Relaxed crystal structures

Hg2GeS2 (P-4m2), relaxed in r2SCAN+rVV10:
{"group": "P-4m2", "cell": {"a": 3.457, "c": 10.367}, "sites": [["Ge", "1a", 0, 0, 0], ["S", "2g", 0, 0.5, 0.1371], ["Hg", "2g", 0, 0.5, 0.6101]]}

Ag2Hg3Ge3S6 (I-4m2), relaxed in r2SCAN+rVV10:
{"group": "I-4m2", "cell": {"a": 3.464, "c": 51.205}, "sites": [["Hg", "2a", 0, 0, 0], ["Ag", "4e", 0, 0, 0.532], ["Hg", "4e", 0, 0, 0.0642], ["S", "4e", 0, 0, 0.6144], ["S", "4e", 0, 0, 0.1699], ["S", "4e", 0, 0, 0.7224], ["Ge", "2c", 0, 0.5, 0.25], ["Ge", "4f", 0, 0.5, 0.8577]]}

Sr3La2Ge2S4 (R-3m), relaxed in r2SCAN+rVV10:
{"group": "R-3m", "cell": {"a": 4.269, "c": 54.377}, "sites": [["Sr", "3b", 0, 0, 0.5], ["Sr", "6c", 0, 0, 0.7697], ["La", "6c", 0, 0, 0.0385], ["Ge", "6c", 0, 0, 0.6692], ["S", "6c", 0, 0, 0.4048], ["S", "6c", 0, 0, 0.1348]]}

Ba3La2Ge2S4 (R-3m), relaxed in r2SCAN+rVV10:
{"group": "R-3m", "cell": {"a": 4.378, "c": 56.935}, "sites": [["Ba", "3b", 0, 0, 0.5], ["Ba", "6c", 0, 0, 0.7673], ["La", "6c", 0, 0, 0.0366], ["Ge", "6c", 0, 0, 0.6697], ["S", "6c", 0, 0, 0.3998], ["S", "6c", 0, 0, 0.1332]]}

Ba3La2Ge2S4 (R-3m), relaxed in r2SCAN+rVV10:
{"group": "R-3m", "cell": {"a": 4.266, "c": 58.914}, "sites": [["Ba", "3b", 0, 0, 0.5], ["La", "6c", 0, 0, 0.7726], ["Ba", "6c", 0, 0, 0.0441], ["Ge", "6c", 0, 0, 0.674], ["S", "6c", 0, 0, 0.4115], ["S", "6c", 0, 0, 0.1333]]}

Ba3La2Ge2Se4 (R-3m), relaxed in r2SCAN+rVV10:
{"group": "R-3m", "cell": {"a": 4.479, "c": 58.786}, "sites": [["Ba", "3b", 0, 0, 0.5], ["Ba", "6c", 0, 0, 0.7662], ["La", "6c", 0, 0, 0.0347], ["Ge", "6c", 0, 0, 0.6692], ["Se", "6c", 0, 0, 0.399], ["Se", "6c", 0, 0, 0.1329]]}

Ba3La2Ge2Se4 (R-3m), relaxed in PBEsol:
{"group": "R-3m", "cell": {"a": 4.432, "c": 58.249}, "sites": [["Ba", "3b", 0, 0, 0.5], ["Ba", "6c", 0, 0, 0.7663], ["La", "6c", 0, 0, 0.0351], ["Ge", "6c", 0, 0, 0.6693], ["Se", "6c", 0, 0, 0.3987], ["Se", "6c", 0, 0, 0.1328]]}

Ba3Y2Ge2Se4 (R-3m), relaxed in r2SCAN+rVV10:
{"group": "R-3m", "cell": {"a": 4.399, "c": 57.549}, "sites": [["Ba", "3b", 0, 0, 0.5], ["Ba", "6c", 0, 0, 0.7638], ["Y", "6c", 0, 0, 0.0327], ["Ge", "6c", 0, 0, 0.6695], ["Se", "6c", 0, 0, 0.3952], ["Se", "6c", 0, 0, 0.1317]]}

Au6Ge5S9 (P2221), relaxed in r2SCAN+rVV10:
{"group": "P222_1", "cell": {"a": 5.541, "b": 28.769, "c": 5.522}, "sites": [["Ge", "2c", 0, 0.0397, 0.25], ["Ge", "2d", 0.5, 0.1188, 0.25], ["Ge", "2d", 0.5, 0.8019, 0.25], ["Ge", "2c", 0, 0.723, 0.25], ["Ge", "2c", 0, 0.3604, 0.25], ["S", "2a", 0.2381, 0, 0], ["S", "4e", 0.25, 0.0792, 0.4887], ["S", "4e", 0.7382, 0.1584, 0.5001], ["S", "4e", 0.2496, 0.2374, 0.5101], ["S", "4e", 0.2383, 0.3161, 1.0043], ["Au", "4e", 0.2591, 0.4253, -0.0185], ["Au", "4e", 0.7497, 0.417, 0.0131], ["Au", "2c", 0, 0.5012, 0.25], ["Au", "2d", 0.5, 0.5013, 0.25]]}

Ba3La2Ge2Se4 (R3m), relaxed in r2SCAN+rVV10:
{"group": "R3m", "cell": {"a": 4.44, "c": 59.378}, "sites": [["Ge", "3a", 0, 0, 0.6717], ["Ge", "3a", 0, 0, 0.3302], ["La", "3a", 0, 0, 0.0365], ["Se", "3a", 0, 0, 0.4001], ["Ba", "3a", 0, 0, 0.7675], ["Se", "3a", 0, 0, 0.134], ["Ba", "3a", 0, 0, 0.5004], ["Se", "3a", 0, 0, 0.8682], ["La", "3a", 0, 0, 0.2301], ["Se", "3a", 0, 0, 0.5916], ["Ba", "3a", 0, 0, 0.961]]}

Ba3La2Ge2Te4 (R3m), relaxed in r2SCAN+rVV10:
{"group": "R3m", "cell": {"a": 4.621, "c": 62.942}, "sites": [["Ge", "3a", 0, 0, 0.6702], ["Ge", "3a", 0, 0, 0.3298], ["La", "3a", 0, 0, 0.0323], ["Te", "3a", 0, 0, 0.3969], ["Ba", "3a", 0, 0, 0.7648], ["Te", "3a", 0, 0, 0.1322], ["Ba", "3a", 0, 0, 0.4994], ["Te", "3a", 0, 0, 0.8676], ["La", "3a", 0, 0, 0.2304], ["Te", "3a", 0, 0, 0.5932], ["Ba", "3a", 0, 0, 0.9633]]}

Ba3La2Ge2Se4 (R-3m), relaxed in r2SCAN+rVV10:
{"group": "R-3m", "cell": {"a": 4.482, "c": 117.47}, "sites": [["Se", "3a", 0, 0, 0], ["La", "6c", 0, 0, 0.6821], ["Ge", "6c", 0, 0, 0.3647], ["Ge", "6c", 0, 0, 0.0341], ["La", "6c", 0, 0, 0.7167], ["Se", "6c", 0, 0, 0.3989], ["Ba", "6c", 0, 0, 0.0826], ["Se", "6c", 0, 0, 0.7658], ["Ba", "6c", 0, 0, 0.4496], ["Se", "6c", 0, 0, 0.1329], ["Ba", "6c", 0, 0, 0.8165], ["Se", "3b", 0, 0, 0.5]]}

Ba3La2Ge2Se4 (P63/mmc), relaxed in r2SCAN+rVV10:
{"group": "P6_3/mmc", "cell": {"a": 4.469, "c": 39.314}, "sites": [["Ba", "2a", 0, 0, 0], ["Se", "4f", "1/3", "2/3", 0.0505], ["Ba", "4f", "1/3", "2/3", 0.8992], ["Se", "4e", 0, 0, 0.1511], ["La", "4f", "1/3", "2/3", 0.198], ["Ge", "2b", 0, 0, 0.25], ["Ge", "2d", "1/3", "2/3", 0.75]]}
